Relaxed surfaces of BGa15V48C16 (Pmm2)

Miller indices refer to the conventional cell with roughly a = 11.8 Å, b = 7.9 Å, c = 10.1 Å. A slab's termination, or an adsorbate's site, needn't be the most stable one. Unless it was free, the lattice is the bulk crystal's, which may come from another functional.

A (101) slab (2 B, 32 C, 30 Ga and 96 V atoms), relaxed in r2SCAN with the first 65 atoms held:
160
Lattice="7.8875 0 0 0 15.6221 0 0 0 29.6271" pbc="T T F"
Ga 3.944 3.605 11.515
V 2.321 1.642 11.553
V 5.566 1.642 11.553
V 0 15.524 11.782
V 3.944 6.078 12.1
V 1.62 4.358 12.406
V 6.267 4.358 12.406
C 1.978 6.349 12.437
C 5.91 6.349 12.437
Ga 3.944 10.296 12.437
Ga 0 2.382 12.453
V 2.322 8.331 12.507
V 5.566 8.331 12.507
V 0 6.574 12.727
V 3.944 12.741 13.082
V 1.48 11.022 13.283
V 6.408 11.022 13.283
C 1.963 12.981 13.366
C 5.925 12.981 13.366
V 2.305 14.953 13.412
V 5.582 14.953 13.412
Ga 3.944 1.289 13.518
Ga 0 8.982 13.495
V 0 13.266 13.703
V 3.944 3.77 14.051
Ga 0 0.109 14.338
V 1.631 2.084 14.395
V 6.256 2.084 14.395
C 1.978 4.057 14.375
C 5.91 4.057 14.375
V 2.306 6.024 14.376
V 5.581 6.024 14.376
Ga 3.944 7.98 14.446
V 0 4.307 14.645
V 3.944 10.464 14.983
Ga 0 6.81 15.306
C 1.975 10.741 15.301
C 5.913 10.741 15.301
V 2.305 12.698 15.319
V 5.582 12.698 15.319
V 1.671 8.777 15.352
V 6.217 8.777 15.352
Ga 3.944 14.7 15.399
V 0 10.997 15.611
V 3.944 1.578 16.091
Ga 0 13.482 16.24
V 2.322 3.798 16.34
V 5.566 3.798 16.34
Ga 3.944 5.768 16.317
V 1.627 15.479 16.32
V 6.261 15.479 16.32
C 1.938 1.824 16.351
C 5.95 1.824 16.351
V 0 2.21 16.886
V 3.944 8.247 17.005
Ga 0 4.663 17.146
V 1.671 6.529 17.253
V 6.217 6.529 17.253
C 1.971 8.502 17.306
C 5.916 8.502 17.306
V 2.321 10.481 17.288
V 5.566 10.481 17.288
Ga 3.944 12.477 17.267
V 0 8.766 17.619
V 3.944 14.967 17.979
C 1.925 4.354 7.489
C 5.963 4.354 7.489
Ga 0 0.342 7.623
Ga 3.944 8.289 7.6
V 3.944 4.057 7.708
V 1.456 2.448 7.763
V 6.432 2.448 7.763
V 2.333 6.233 7.863
V 5.555 6.233 7.863
V 0 4.654 8.062
Ga 0 7.181 8.095
Ga 3.944 14.952 8.421
V 3.944 10.677 8.645
C 1.921 11.003 8.592
C 5.967 11.003 8.592
V 1.592 9.085 8.674
V 6.295 9.085 8.674
V 2.391 12.897 8.84
V 5.496 12.897 8.84
Ga 0 13.79 9.073
V 3.944 1.78 9.319
V 0 11.332 9.266
V 1.697 0.008 9.522
V 6.19 0.008 9.522
C 1.972 1.953 9.616
C 5.915 1.953 9.616
V 2.279 3.939 9.596
V 5.608 3.939 9.596
Ga 3.944 5.925 9.668
V 0 2.29 9.948
V 3.944 8.463 10.261
V 1.588 6.71 10.418
V 6.299 6.71 10.418
Ga 0 4.758 10.54
C 1.925 8.659 10.57
C 5.963 8.659 10.57
V 2.098 10.668 10.705
V 5.79 10.668 10.705
Ga 3.944 12.467 10.662
V 0 9.177 11.041
V 3.944 14.971 11.125
V 1.452 13.234 11.361
V 6.436 13.234 11.361
B 0 11.402 11.507
C 1.969 15.254 11.457
C 5.919 15.254 11.457
Ga 3.944 3.384 18.198
Ga 0 11.25 18.172
V 1.631 13.219 18.205
V 6.256 13.219 18.205
C 1.944 15.202 18.284
C 5.943 15.202 18.284
V 2.163 1.577 18.391
V 5.724 1.577 18.391
V 0 0.066 18.754
V 3.944 5.83 18.869
B 0 2.309 19.108
V 1.518 4.134 19.062
V 6.369 4.134 19.062
C 1.984 6.166 19.18
C 5.904 6.166 19.18
Ga 3.944 10.093 19.156
V 2.354 8.148 19.332
V 5.534 8.148 19.332
V 0 6.437 19.492
V 3.944 12.557 19.776
Ga 0 8.945 20.056
V 1.666 10.907 20.119
V 6.221 10.907 20.119
C 1.975 12.893 20.127
C 5.913 12.893 20.127
V 2.271 14.834 20.222
V 5.616 14.834 20.222
V 0 13.054 20.416
Ga 3.944 1.099 20.544
V 3.944 3.575 20.625
V 1.396 1.921 20.791
V 6.492 1.921 20.791
V 0 4.11 21.12
V 2.313 5.73 21.076
V 5.575 5.73 21.076
C 2.014 3.793 21.166
C 5.874 3.793 21.166
Ga 0 15.424 21.385
Ga 3.944 7.628 21.591
V 3.944 10.172 21.628
V 1.608 8.6 21.86
V 6.279 8.6 21.86
V 0 10.778 22.015
V 2.49 12.393 21.969
V 5.398 12.393 21.969
Ga 0 6.549 22.136
Ga 3.944 14.511 22.125
C 2.023 10.488 22.222
C 5.864 10.488 22.222

A (101) slab (2 B, 32 C, 30 Ga and 96 V atoms), relaxed in r2SCAN with the first 66 atoms held:
160
Lattice="7.8875 0 0 0 15.6221 0 0 0 29.6173" pbc="T T F"
C 1.938 8.669 11.494
C 5.95 8.669 11.494
V 2.121 10.681 11.578
V 5.767 10.681 11.578
V 0 9.133 11.963
V 3.944 14.993 12.084
Ga 3.944 3.605 12.447
B 0 11.357 12.377
V 1.48 13.225 12.352
V 6.408 13.225 12.352
C 1.975 15.261 12.41
C 5.913 15.261 12.41
V 2.321 1.642 12.484
V 5.566 1.642 12.484
V 0 15.524 12.714
V 3.944 6.078 13.031
V 1.62 4.358 13.337
V 6.267 4.358 13.337
Ga 0 2.382 13.385
C 1.978 6.349 13.368
C 5.91 6.349 13.368
V 2.322 8.331 13.438
V 5.566 8.331 13.438
Ga 3.944 10.296 13.368
V 0 6.574 13.659
V 3.944 12.741 14.013
V 1.48 11.022 14.215
V 6.408 11.022 14.215
C 1.963 12.981 14.297
C 5.925 12.981 14.297
V 2.305 14.953 14.343
V 5.582 14.953 14.343
Ga 3.944 1.289 14.449
Ga 0 8.982 14.426
V 0 13.266 14.635
V 3.944 3.77 14.983
Ga 0 0.109 15.269
V 1.631 2.084 15.326
V 6.256 2.084 15.326
C 1.978 4.057 15.306
C 5.91 4.057 15.306
V 2.306 6.024 15.308
V 5.581 6.024 15.308
Ga 3.944 7.98 15.377
V 0 4.307 15.576
V 3.944 10.464 15.914
Ga 0 6.81 16.237
C 1.975 10.741 16.233
C 5.913 10.741 16.233
V 2.305 12.698 16.25
V 5.582 12.698 16.25
V 1.671 8.777 16.284
V 6.217 8.777 16.284
Ga 3.944 14.7 16.33
V 0 10.997 16.542
V 3.944 1.578 17.022
Ga 3.944 5.768 17.248
Ga 0 13.482 17.171
C 1.938 1.824 17.283
C 5.95 1.824 17.283
V 2.322 3.798 17.272
V 5.566 3.798 17.272
V 1.627 15.479 17.251
V 6.261 15.479 17.251
V 0 2.21 17.818
V 3.944 8.247 17.937
C 1.932 13.27 7.473
C 5.955 13.27 7.473
Ga 3.944 1.596 7.556
Ga 0 9.229 7.633
V 3.944 12.964 7.688
V 1.393 11.385 7.76
V 6.495 11.385 7.76
V 2.341 15.159 7.817
V 5.546 15.159 7.817
V 0 13.588 8.02
Ga 0 0.513 8.104
C 1.926 4.364 8.444
C 5.961 4.364 8.444
Ga 3.944 8.32 8.436
V 3.944 4.057 8.538
V 1.612 2.421 8.618
V 6.276 2.421 8.618
V 2.366 6.253 8.777
V 5.521 6.253 8.777
V 0 4.604 9.011
Ga 0 7.102 9.128
V 3.944 10.749 9.367
V 1.684 9.001 9.543
V 6.204 9.001 9.543
C 1.942 10.937 9.596
C 5.946 10.937 9.596
V 2.292 12.902 9.59
V 5.596 12.902 9.59
Ga 3.944 14.85 9.634
V 0 11.359 10.143
V 3.944 1.716 10.196
V 1.634 0.029 10.397
V 6.254 0.029 10.397
Ga 0 13.807 10.448
C 1.963 1.966 10.532
C 5.925 1.966 10.532
V 2.281 3.947 10.54
V 5.607 3.947 10.54
Ga 3.944 5.91 10.595
V 0 2.297 10.853
V 3.944 8.435 11.178
V 1.595 6.701 11.355
V 6.292 6.701 11.355
Ga 0 4.748 11.475
Ga 3.944 12.512 11.507
Ga 0 4.671 18.057
Ga 3.944 12.472 18.133
V 1.672 6.54 18.178
V 6.216 6.54 18.178
C 1.975 8.52 18.255
C 5.912 8.52 18.255
V 2.358 10.49 18.308
V 5.529 10.49 18.308
V 0 8.805 18.565
V 3.944 14.923 18.933
Ga 0 11.309 18.999
Ga 3.944 3.362 19.127
V 1.669 13.233 19.124
V 6.219 13.233 19.124
C 1.946 15.205 19.192
C 5.942 15.205 19.192
V 2.167 1.557 19.326
V 5.721 1.557 19.326
V 0 0.032 19.675
V 3.944 5.829 19.76
B 0 2.3 20.04
V 1.52 4.123 19.987
V 6.368 4.123 19.987
C 1.969 6.147 20.09
C 5.919 6.147 20.09
V 2.262 8.126 20.192
V 5.626 8.126 20.192
V 0 6.358 20.355
Ga 3.944 10.015 20.541
V 3.944 12.53 20.599
V 1.554 10.887 20.832
V 6.334 10.887 20.832
V 0 13.055 21.149
V 2.305 14.711 21.093
V 5.583 14.711 21.093
C 2.025 12.762 21.201
C 5.863 12.762 21.201
Ga 0 8.82 21.264
Ga 3.944 0.993 21.486
V 3.944 3.476 21.567
V 1.426 1.89 21.705
V 6.462 1.89 21.705
V 0 4.05 21.939
V 2.504 5.67 21.911
V 5.384 5.67 21.911
C 2.023 3.765 22.095
C 5.865 3.765 22.095
Ga 3.944 7.789 22.085
Ga 0 15.407 22.228

A (001) slab (2 B, 32 C, 30 Ga and 96 V atoms), relaxed in r2SCAN with the first 80 atoms held:
160
Lattice="7.8875 0 0 0 11.9287 0 0 0 33.6108" pbc="T T F"
V 1.48 1.442 12.253
V 6.408 1.442 12.253
V 1.48 10.486 12.253
V 6.408 10.486 12.253
V 1.671 4.493 12.383
V 6.217 4.493 12.383
V 1.671 7.436 12.383
V 6.217 7.436 12.383
V 3.944 0 13.209
V 3.944 2.966 13.19
V 3.944 8.963 13.19
V 3.944 5.964 13.303
C 1.963 0 13.581
C 5.925 0 13.581
C 1.975 2.96 13.613
C 5.913 2.96 13.613
C 1.975 8.969 13.613
C 5.913 8.969 13.613
C 1.971 5.964 13.698
C 5.916 5.964 13.698
V 0 0 14.023
V 0 2.964 14.014
V 0 8.964 14.014
V 0 5.964 14.107
V 2.305 1.477 14.889
V 5.582 1.477 14.889
V 2.305 10.452 14.889
V 5.582 10.452 14.889
V 2.321 4.441 14.962
V 5.566 4.441 14.962
V 2.321 7.487 14.962
V 5.566 7.487 14.962
Ga 0 1.473 16.099
Ga 0 4.425 16.128
Ga 0 7.503 16.128
Ga 0 10.456 16.099
Ga 3.944 0 16.243
Ga 3.944 2.903 16.234
Ga 3.944 5.964 16.201
Ga 3.944 9.026 16.234
V 1.627 0 17.449
V 6.261 0 17.449
V 1.631 2.944 17.418
V 6.256 2.944 17.418
V 1.62 5.964 17.367
V 6.267 5.964 17.367
V 1.631 8.985 17.418
V 6.256 8.985 17.418
V 3.944 4.453 18.244
V 3.944 7.476 18.244
V 3.944 1.462 18.386
V 3.944 10.466 18.386
C 1.938 1.482 18.744
C 5.95 1.482 18.744
C 1.978 4.464 18.676
C 5.91 4.464 18.676
C 1.978 7.465 18.676
C 5.91 7.465 18.676
C 1.938 10.447 18.744
C 5.95 10.447 18.744
V 0 4.48 19.044
V 0 7.449 19.044
V 0 1.431 19.401
V 0 10.498 19.401
V 2.306 5.964 19.948
V 5.581 5.964 19.948
V 2.322 2.996 20.01
V 5.566 2.996 20.01
V 2.322 8.933 20.01
V 5.566 8.933 20.01
V 2.121 0 20.107
V 5.767 0 20.107
B 0 0 21.154
Ga 3.944 1.45 21.225
Ga 0 3.137 21.184
Ga 0 5.964 21.165
Ga 0 8.792 21.184
Ga 3.944 10.479 21.225
Ga 3.944 4.515 21.264
Ga 3.944 7.413 21.264
V 1.208 2.892 7.443
V 6.679 2.892 7.443
V 1.264 5.964 7.383
V 6.623 5.964 7.383
V 1.208 9.037 7.443
V 6.679 9.037 7.443
V 1.201 0 7.494
V 6.686 0 7.494
V 3.944 4.4 8.245
V 3.944 7.529 8.245
V 3.944 1.45 8.364
V 3.944 10.479 8.364
C 1.957 4.437 8.483
C 5.931 4.437 8.483
C 1.957 7.492 8.483
C 5.931 7.492 8.483
C 1.935 1.467 8.62
C 5.953 1.467 8.62
C 1.935 10.462 8.62
C 5.953 10.462 8.62
V 0 4.48 9.066
V 0 7.448 9.066
V 0 1.433 9.385
V 0 10.496 9.385
V 2.295 5.964 9.764
V 5.592 5.964 9.764
V 2.32 3.005 9.881
V 5.568 3.005 9.881
V 2.32 8.923 9.881
V 5.568 8.923 9.881
V 2.15 0 10.024
V 5.738 0 10.024
B 0 0 11.128
Ga 3.944 1.474 11.135
Ga 3.944 4.537 11.143
Ga 0 5.964 11.138
Ga 3.944 7.392 11.143
Ga 3.944 10.455 11.135
Ga 0 3.131 11.152
Ga 0 8.798 11.152
V 1.472 1.428 22.342
V 6.415 1.428 22.342
V 1.472 10.501 22.342
V 6.415 10.501 22.342
V 1.681 4.513 22.479
V 6.206 4.513 22.479
V 1.681 7.416 22.479
V 6.206 7.416 22.479
V 3.944 0 23.315
V 3.944 2.965 23.267
V 3.944 8.964 23.267
V 3.944 5.964 23.419
C 1.938 0 23.699
C 5.949 0 23.699
C 1.976 2.964 23.703
C 5.911 2.964 23.703
C 1.976 8.965 23.703
C 5.911 8.965 23.703
C 1.964 5.964 23.841
C 5.924 5.964 23.841
V 0 2.973 23.969
V 0 8.956 23.969
V 0 0 24.269
V 0 5.964 24.254
V 2.314 1.495 24.946
V 5.573 1.495 24.946
V 2.314 10.434 24.946
V 5.573 10.434 24.946
V 2.311 4.423 25.053
V 5.577 4.423 25.053
V 2.311 7.506 25.053
V 5.577 7.506 25.053
Ga 3.944 0 26.249
Ga 0 1.677 26.211
Ga 0 4.326 26.249
Ga 0 7.603 26.249
Ga 0 10.251 26.211
Ga 3.944 2.906 26.315
Ga 3.944 5.964 26.312
Ga 3.944 9.022 26.315

A (010) slab (2 B, 32 C, 30 Ga and 96 V atoms), relaxed in r2SCAN with the first 56 atoms held:
160
Lattice="10.0875 0 0 0 11.9287 0 0 0 28.7132" pbc="T T F"
C 5.091 1.482 11.54
C 5.091 10.447 11.54
C 10.015 0 11.565
C 10.047 2.96 11.576
C 5.023 4.464 11.579
C 0.044 5.964 11.573
C 5.023 7.465 11.579
C 10.047 8.969 11.576
V 6.454 0 11.723
V 1.236 1.477 11.907
V 6.357 2.996 11.924
V 1.309 4.441 11.923
V 6.295 5.964 11.908
V 1.309 7.487 11.923
V 6.357 8.933 11.924
V 1.236 10.452 11.907
Ga 2.59 0 13.546
V 9.643 0 13.546
V 4.733 1.462 13.546
Ga 7.572 1.45 13.546
Ga 2.581 2.903 13.546
V 9.624 2.966 13.546
V 4.591 4.453 13.546
Ga 7.611 4.515 13.546
Ga 2.548 5.964 13.546
V 9.738 5.964 13.546
Ga 7.611 7.413 13.546
V 4.591 7.476 13.546
Ga 2.581 9.026 13.546
V 9.624 8.963 13.546
V 4.733 10.466 13.546
Ga 7.572 10.479 13.546
V 1.236 1.477 15.184
V 6.357 2.996 15.168
V 1.309 4.441 15.168
V 6.295 5.964 15.183
V 1.309 7.487 15.168
V 6.357 8.933 15.168
V 1.236 10.452 15.184
V 6.454 0 15.369
C 10.015 0 15.526
C 10.047 2.96 15.515
C 5.023 4.464 15.512
C 0.044 5.964 15.518
C 5.023 7.465 15.512
C 10.047 8.969 15.515
C 5.091 1.482 15.552
C 5.091 10.447 15.552
V 8.817 4.493 15.818
V 8.817 7.436 15.818
V 3.796 0 15.863
V 3.765 2.944 15.858
V 3.714 5.964 15.869
V 3.765 8.985 15.858
V 8.687 1.442 16.01
V 8.687 10.486 16.01
V 1.176 1.493 7.429
V 6.311 3.013 7.443
V 1.257 4.448 7.424
C 4.952 4.464 7.429
V 6.256 5.964 7.438
C 10.064 5.964 7.413
V 1.257 7.481 7.424
C 4.952 7.465 7.429
V 6.311 8.916 7.443
V 1.176 10.436 7.429
C 9.958 0 7.504
C 9.985 2.97 7.482
C 9.985 8.958 7.482
V 6.445 0 7.63
C 5.051 1.483 7.551
C 5.051 10.446 7.551
V 3.753 2.954 8.022
V 8.79 4.523 7.968
V 3.687 5.964 7.989
V 8.79 7.406 7.968
V 3.753 8.975 8.022
V 3.826 0 8.06
V 8.689 1.452 8.18
V 8.689 10.477 8.18
V 5.331 4.474 9.538
V 0.384 5.964 9.54
V 5.331 7.454 9.538
V 0.279 0 9.577
B 7.564 0 9.648
V 5.759 1.434 9.593
Ga 2.436 1.461 9.63
V 0.316 2.971 9.569
Ga 7.545 3.158 9.642
Ga 2.473 4.44 9.634
Ga 7.51 5.964 9.646
Ga 2.473 7.489 9.634
Ga 7.545 8.771 9.642
V 0.316 8.957 9.569
Ga 2.436 10.467 9.63
V 5.759 10.495 9.593
V 8.682 1.451 11.131
V 8.682 10.477 11.131
V 3.802 0 11.248
V 3.772 2.945 11.243
V 3.728 5.964 11.249
V 3.772 8.983 11.243
V 8.826 4.496 11.302
V 8.826 7.432 11.302
V 0.413 0 17.478
B 7.464 0 17.487
V 5.725 1.436 17.498
Ga 2.465 1.492 17.494
V 0.374 2.97 17.495
Ga 7.53 3.144 17.48
Ga 2.48 4.443 17.505
V 5.391 4.493 17.507
V 0.424 5.964 17.513
Ga 7.528 5.964 17.508
V 5.391 7.436 17.507
Ga 2.48 7.486 17.505
Ga 7.53 8.785 17.48
V 0.374 8.959 17.495
Ga 2.465 10.437 17.494
V 5.725 10.493 17.498
V 8.671 1.438 18.934
V 8.671 10.491 18.934
V 3.759 0 19.142
V 3.763 2.965 19.141
V 3.763 8.964 19.141
V 8.762 4.482 19.233
V 3.677 5.964 19.198
V 8.762 7.447 19.233
C 10.049 0 19.392
C 5.108 1.494 19.402
C 10.05 2.954 19.431
C 10.05 8.975 19.431
C 5.108 10.434 19.402
C 5.054 4.47 19.468
C 0.03 5.964 19.455
C 5.054 7.458 19.468
V 6.496 0 19.628
V 1.297 1.493 19.837
V 6.421 3.012 19.796
V 1.344 4.445 19.839
V 1.344 7.484 19.839
V 6.421 8.917 19.796
V 1.297 10.436 19.837
V 6.389 5.964 19.901
V 9.42 0 21.193
V 4.504 1.333 21.238
V 4.504 10.596 21.238
V 9.519 2.79 21.264
V 4.475 4.66 21.304
V 9.49 5.964 21.284
V 4.475 7.268 21.304
V 9.519 9.139 21.264
Ga 7.38 1.46 21.648
Ga 2.542 2.96 21.642
Ga 2.542 8.968 21.642
Ga 7.38 10.469 21.648
Ga 2.363 0 21.684
Ga 7.534 4.394 21.709
Ga 2.321 5.964 21.729
Ga 7.534 7.535 21.709

A (011) slab (2 B, 32 C, 30 Ga and 96 V atoms), relaxed in r2SCAN with the first 64 atoms held:
160
Lattice="11.9287 0 0 0 12.8051 0 0 0 26.5581" pbc="T T F"
V 0 0.866 11.23
V 2.944 0.888 11.207
V 5.964 0.934 11.185
V 8.985 0.888 11.207
Ga 1.473 2.932 11.68
Ga 4.425 2.909 11.697
Ga 7.503 2.909 11.697
Ga 10.456 2.932 11.68
C 0 6.125 11.675
C 2.96 6.107 11.704
C 8.969 6.107 11.704
Ga 1.45 9.269 11.731
Ga 10.479 9.269 11.731
C 4.464 12.488 11.71
C 7.465 12.488 11.71
C 5.964 6.038 11.754
Ga 4.515 9.239 11.755
Ga 7.413 9.239 11.755
C 1.482 12.46 11.782
C 10.447 12.46 11.782
V 5.964 11.284 12.234
V 2.996 11.226 12.26
V 8.933 11.226 12.26
V 0 11.273 12.478
V 1.477 5.305 12.751
V 4.441 5.257 12.808
V 7.487 5.257 12.808
V 10.452 5.305 12.751
V 0 7.638 13.006
V 2.966 7.653 12.995
V 8.963 7.653 12.995
V 5.964 7.563 13.065
V 4.48 0.612 13.494
V 7.449 0.612 13.494
V 1.431 0.33 13.714
V 10.498 0.33 13.714
V 5.964 2.93 13.737
V 0 2.87 13.793
V 2.944 2.898 13.777
V 8.985 2.898 13.777
V 4.493 9.688 14.288
V 7.436 9.688 14.288
V 1.442 9.909 14.359
V 10.486 9.909 14.359
C 1.482 2.042 14.836
C 10.447 2.042 14.836
C 4.464 2.119 14.825
C 7.465 2.119 14.825
Ga 5.964 5.281 14.849
C 2.96 8.533 14.806
C 8.969 8.533 14.806
C 0 8.565 14.796
Ga 3.137 11.731 14.812
Ga 5.964 11.746 14.8
Ga 8.792 11.731 14.812
B 0 11.755 14.793
Ga 0 5.247 14.876
Ga 2.903 5.254 14.87
Ga 9.026 5.254 14.87
C 5.964 8.468 14.861
V 1.477 7.323 15.332
V 10.452 7.323 15.332
V 4.441 7.256 15.364
V 7.487 7.256 15.364
V 4.498 8.801 7.262
V 7.431 8.801 7.262
V 5.964 10.641 7.383
V 2.996 10.737 7.542
V 8.932 10.737 7.542
V 0 10.691 7.609
V 1.304 8.249 7.769
V 10.624 8.249 7.769
V 4.521 4.822 8.441
V 7.407 4.822 8.441
V 1.459 5.049 8.426
V 10.47 5.049 8.426
Ga 5.964 6.956 8.422
Ga 5.964 0.346 8.468
C 2.958 3.613 8.515
C 8.971 3.613 8.515
C 0 3.67 8.455
Ga 3.211 6.91 8.483
Ga 8.717 6.91 8.483
Ga 0 0.337 8.608
Ga 2.831 0.347 8.567
Ga 9.098 0.347 8.567
C 5.964 3.478 8.559
C 1.494 10.025 8.618
C 10.435 10.025 8.618
C 4.467 10.127 8.661
C 7.462 10.127 8.661
B 0 6.783 8.858
V 4.428 2.348 9.145
V 7.501 2.348 9.145
V 1.458 2.494 9.097
V 10.471 2.494 9.097
V 0 9.002 9.653
V 2.979 9.214 9.716
V 8.95 9.214 9.716
V 5.964 9.283 9.679
V 4.452 11.658 9.893
V 7.476 11.658 9.893
V 1.467 11.476 10.016
V 10.461 11.476 10.016
V 0 4.615 10.358
V 2.966 4.57 10.407
V 8.963 4.57 10.407
V 5.964 4.48 10.465
V 1.491 6.909 10.539
V 10.438 6.909 10.539
V 4.511 6.904 10.678
V 7.418 6.904 10.678
V 0 1.081 15.854
V 3.016 1.255 15.94
V 5.964 1.305 15.912
V 8.913 1.255 15.94
V 4.456 3.68 16.095
V 7.473 3.68 16.095
V 1.463 3.576 16.171
V 10.466 3.576 16.171
V 0 9.338 16.635
V 2.972 9.423 16.589
V 8.957 9.423 16.589
V 1.44 11.713 16.626
V 10.489 11.713 16.626
V 5.964 9.329 16.659
V 4.507 11.782 16.874
V 7.421 11.782 16.874
V 0 5.823 17.413
V 2.968 5.807 17.41
V 5.964 5.848 17.409
V 8.961 5.807 17.41
C 0 10.909 17.787
C 2.972 10.924 17.826
C 8.957 10.924 17.826
C 5.964 10.852 17.903
Ga 1.465 1.258 18.049
Ga 10.464 1.258 18.049
C 1.486 4.643 18.031
C 10.442 4.643 18.031
C 4.469 4.657 17.998
C 7.46 4.657 17.998
Ga 1.528 7.864 18.047
Ga 4.412 7.856 18.048
Ga 7.517 7.856 18.048
Ga 10.401 7.864 18.047
Ga 4.543 1.264 18.137
Ga 7.385 1.264 18.137
V 2.99 3.306 18.097
V 8.939 3.306 18.097
V 5.964 3.359 18.083
V 0 3.329 18.158
V 1.487 10.402 19.015
V 10.441 10.402 19.015
V 4.449 10.334 19.087
V 7.48 10.334 19.087
V 0 12.274 19.137
V 2.988 12.32 19.131
V 8.941 12.32 19.131
V 5.964 12.177 19.31
